Relaxed structures: P63/mmc Ti2GaC(0001) on Pnma MoO3(100)

9 cells of Ti2GaC(0001) on 5 of MoO3(100), with [1-100] along [011]; the film is strained by +2.6% and −4.2% in the plane and +0.6% along its normal. The learned potential PET-MAD placed the film on the substrate, for up to three pairs of terminations. DFT then relaxed up to 6 Å on each side of the interface, with the rest of the substrate held and the rest of the film rigid, and the same atoms of each slab alone.

The interface (18 C, 18 Ga, 30 Mo, 90 O and 36 Ti atoms), relaxed in r2SCAN+rVV10:
192
Lattice="3.6869 3.9015 0 -11.0606 7.8029 0 0 0 46.08" pbc="T T F"
O -2.768 4.014 6.976
O 0.919 4.014 6.976
O -10.141 7.915 6.976
O -6.454 7.915 6.976
O -2.768 7.915 6.976
Mo -2.768 4.184 8.633
Mo 0.919 4.184 8.633
Mo -10.141 8.085 8.633
Mo -6.454 8.085 8.633
Mo -2.767 8.085 8.633
O -2.769 2.015 8.849
O 0.918 2.015 8.849
O -6.456 5.917 8.849
O -2.769 5.917 8.849
O -6.456 9.818 8.849
O -4.612 3.886 9.173
O -0.925 3.886 9.173
O 2.762 3.886 9.173
O -8.299 7.788 9.173
O -4.612 7.788 9.173
O -2.769 3.903 11.011
O 0.917 3.903 11.011
O -10.143 7.804 11.011
O -6.456 7.804 11.011
O -2.769 7.804 11.011
O -0.927 1.88 11.31
O -4.614 5.781 11.31
O -0.927 5.781 11.31
O -8.3 9.682 11.31
O -4.614 9.682 11.31
Mo -4.61 3.609 11.538
Mo -0.923 3.609 11.538
Mo 2.764 3.609 11.538
Mo -8.297 7.511 11.538
Mo -4.61 7.511 11.538
O -4.609 3.767 13.203
O -0.922 3.767 13.203
O 2.765 3.767 13.203
O -8.296 7.669 13.203
O -4.609 7.669 13.203
O 0.922 1.817 13.798
O -6.452 5.718 13.798
O -2.765 5.718 13.798
O 0.922 5.718 13.798
O -6.452 9.62 13.798
Mo 0.922 1.651 15.464
Mo -6.452 5.553 15.464
Mo -2.765 5.553 15.464
Mo 0.922 5.553 15.464
Mo -6.452 9.454 15.464
O -2.765 3.819 15.686
O 0.922 3.819 15.686
O -10.139 7.721 15.686
O -6.452 7.721 15.686
O -2.765 7.721 15.686
O -0.922 1.95 15.994
O -8.295 5.852 15.994
O -4.609 5.852 15.994
O -0.922 5.852 15.994
O -8.296 9.753 15.994
O -2.765 1.951 17.815
O 0.922 1.951 17.815
O -6.452 5.853 17.815
O -2.765 5.853 17.815
O -6.452 9.754 17.815
O -4.609 3.984 18.123
O -0.922 3.984 18.123
O 2.765 3.984 18.123
O -8.296 7.885 18.123
O -4.609 7.885 18.123
Mo -0.922 2.25 18.345
Mo -8.296 6.152 18.345
Mo -4.609 6.152 18.345
Mo -0.922 6.152 18.345
Mo -8.296 10.053 18.345
O -0.922 2.085 20.011
O -8.295 5.986 20.011
O -4.609 5.986 20.011
O -0.922 5.986 20.011
O -8.296 9.888 20.011
O -2.765 4.035 20.606
O 0.922 4.035 20.606
O -10.139 7.937 20.606
O -6.452 7.937 20.606
O -2.765 7.937 20.606
Mo -2.738 4.111 22.261
Mo 0.916 4.118 22.262
Mo -10.095 7.993 22.268
Mo -6.477 8.012 22.27
Mo -2.806 8.019 22.262
O 0.974 2.044 22.54
O -2.745 2.065 22.5
O -6.439 5.963 22.479
O -2.784 5.977 22.515
O -6.53 9.856 22.493
O -4.613 4.049 22.834
O 2.779 4.002 22.898
O -8.258 7.753 23.03
O -4.695 8.036 23.024
O -0.885 4.007 23.051
O -10.091 7.808 24.701
O -2.898 8.071 24.704
O -4.732 6.05 24.815
O -1.022 6.137 24.836
Mo 2.814 3.626 24.897
O -2.775 3.976 24.869
Mo -4.691 4.164 24.869
O 1.045 4.189 24.905
O -8.073 9.65 24.85
Mo -8.18 7.814 25.122
Mo -4.766 7.834 25.091
Mo -0.955 4.426 25.165
O -4.74 9.768 26.108
O -6.481 7.699 26.266
O -0.202 2.896 26.827
O 2.91 3.839 26.872
O -4.821 4.255 26.893
O -1.912 5.041 26.949
O -4.013 7.265 26.941
O -8.956 8.521 26.923
Ti -4.438 8.938 27.949
Ti -1.101 1.629 28.029
Ti 1.712 2.506 27.977
Ti -5.164 5.99 28.016
Ti -2.321 6.84 28.001
Ti -10.159 7.36 28.028
Ti -7.35 8.118 28.027
Ti -3.195 3.904 28.056
Ti -0.396 4.539 28.073
C 0.481 1.188 29.224
C 1.316 4.199 29.22
C -6.473 4.668 29.182
C -3.6 5.538 29.234
C -0.723 6.397 29.22
C -8.513 6.834 29.179
C -5.631 7.704 29.198
C -7.709 9.857 29.171
C -1.56 3.356 29.277
Ti -2.772 2.037 30.338
Ti -6.861 6.399 30.311
Ti -6.046 9.438 30.305
Ti 0.108 2.905 30.393
Ti 2.958 3.762 30.366
Ti -4.84 4.224 30.365
Ti -1.956 5.11 30.401
Ti -3.992 7.278 30.375
Ti -8.918 8.563 30.38
Ga -1.086 1.613 32.536
Ga 1.782 2.48 32.536
Ga -3.134 3.78 32.536
Ga -0.266 4.647 32.536
Ga -5.182 5.948 32.536
Ga -2.314 6.815 32.536
Ga -10.098 7.248 32.536
Ga -7.23 8.115 32.536
Ga -4.363 8.982 32.536
Ti -2.751 2.051 34.7
Ti 0.117 2.918 34.7
Ti 2.984 3.785 34.7
Ti -4.799 4.218 34.7
Ti -1.932 5.085 34.7
Ti -6.847 6.386 34.7
Ti -3.98 7.253 34.7
Ti -8.896 8.553 34.7
Ti -6.028 9.42 34.7
C 0.515 1.186 35.849
C -1.533 3.353 35.849
C 1.334 4.22 35.849
C -6.449 4.654 35.849
C -3.582 5.521 35.849
C -0.714 6.388 35.849
C -8.498 6.821 35.849
C -5.63 7.688 35.849
C -7.678 9.856 35.849
Ti -1.135 1.621 37.007
Ti 1.732 2.488 37.007
Ti -3.184 3.789 37.007
Ti -0.316 4.656 37.007
Ti -5.232 5.956 37.007
Ti -2.364 6.823 37.007
Ti -10.148 7.257 37.007
Ti -7.28 8.124 37.007
Ti -4.413 8.991 37.007
Ga -2.798 2.059 39.148
Ga 0.07 2.926 39.148
Ga 2.937 3.793 39.148
Ga -4.846 4.227 39.148
Ga -1.979 5.094 39.148
Ga -6.894 6.394 39.148
Ga -4.027 7.261 39.148
Ga -8.943 8.562 39.148
Ga -6.075 9.428 39.148

The strained slab of P63/mmc Ti2GaC(0001) alone (18 C, 18 Ga and 36 Ti atoms), relaxed in r2SCAN+rVV10:
72
Lattice="3.6869 3.9015 0 -11.0606 7.8029 0 0 0 25.6" pbc="T T F"
Ti -1.165 1.539 7.249
Ti 1.703 2.406 7.249
Ti -3.213 3.706 7.249
Ti -0.345 4.574 7.249
Ti -5.261 5.874 7.249
Ti -2.394 6.741 7.249
Ti -7.309 8.042 7.249
Ti -4.442 8.908 7.249
Ti -6.49 11.076 7.249
C 0.486 1.103 8.38
C -1.562 3.27 8.38
C 1.306 4.137 8.38
C -6.478 4.571 8.38
C -3.61 5.438 8.38
C -0.743 6.305 8.38
C -8.526 6.738 8.38
C -5.658 7.605 8.38
C -7.707 9.773 8.381
Ti -2.781 1.966 9.548
Ti 0.087 2.833 9.548
Ti 2.954 3.7 9.548
Ti -4.829 4.133 9.548
Ti -1.962 5 9.548
Ti -6.877 6.301 9.548
Ti -4.01 7.168 9.548
Ti -8.926 8.468 9.548
Ti -6.058 9.335 9.548
Ga -1.098 1.528 11.732
Ga 1.769 2.395 11.732
Ga -3.146 3.695 11.732
Ga -0.279 4.562 11.732
Ga -5.195 5.863 11.732
Ga -2.327 6.73 11.732
Ga -10.11 7.163 11.732
Ga -7.243 8.03 11.732
Ga -4.375 8.897 11.732
Ti -2.764 1.966 13.896
Ti 0.104 2.833 13.896
Ti 2.972 3.7 13.896
Ti -4.812 4.133 13.896
Ti -1.944 5 13.896
Ti -6.86 6.301 13.896
Ti -3.993 7.168 13.896
Ti -8.908 8.468 13.896
Ti -6.041 9.335 13.896
C 0.502 1.101 15.045
C -1.546 3.268 15.045
C 1.321 4.135 15.045
C -6.462 4.569 15.045
C -3.594 5.436 15.045
C -0.727 6.303 15.045
C -8.51 6.736 15.045
C -5.643 7.603 15.045
C -7.691 9.771 15.045
Ti -1.148 1.536 16.203
Ti 1.719 2.403 16.203
Ti -3.196 3.704 16.203
Ti -0.329 4.571 16.203
Ti -5.245 5.871 16.203
Ti -2.377 6.738 16.203
Ti -10.16 7.172 16.203
Ti -7.293 8.039 16.203
Ti -4.425 8.906 16.203
Ga 0.057 2.841 18.344
Ga 2.925 3.708 18.344
Ga -4.859 4.141 18.344
Ga -1.991 5.008 18.344
Ga 0.876 5.875 18.344
Ga -6.907 6.309 18.344
Ga -4.039 7.176 18.344
Ga -8.955 8.476 18.344
Ga -6.088 9.343 18.344
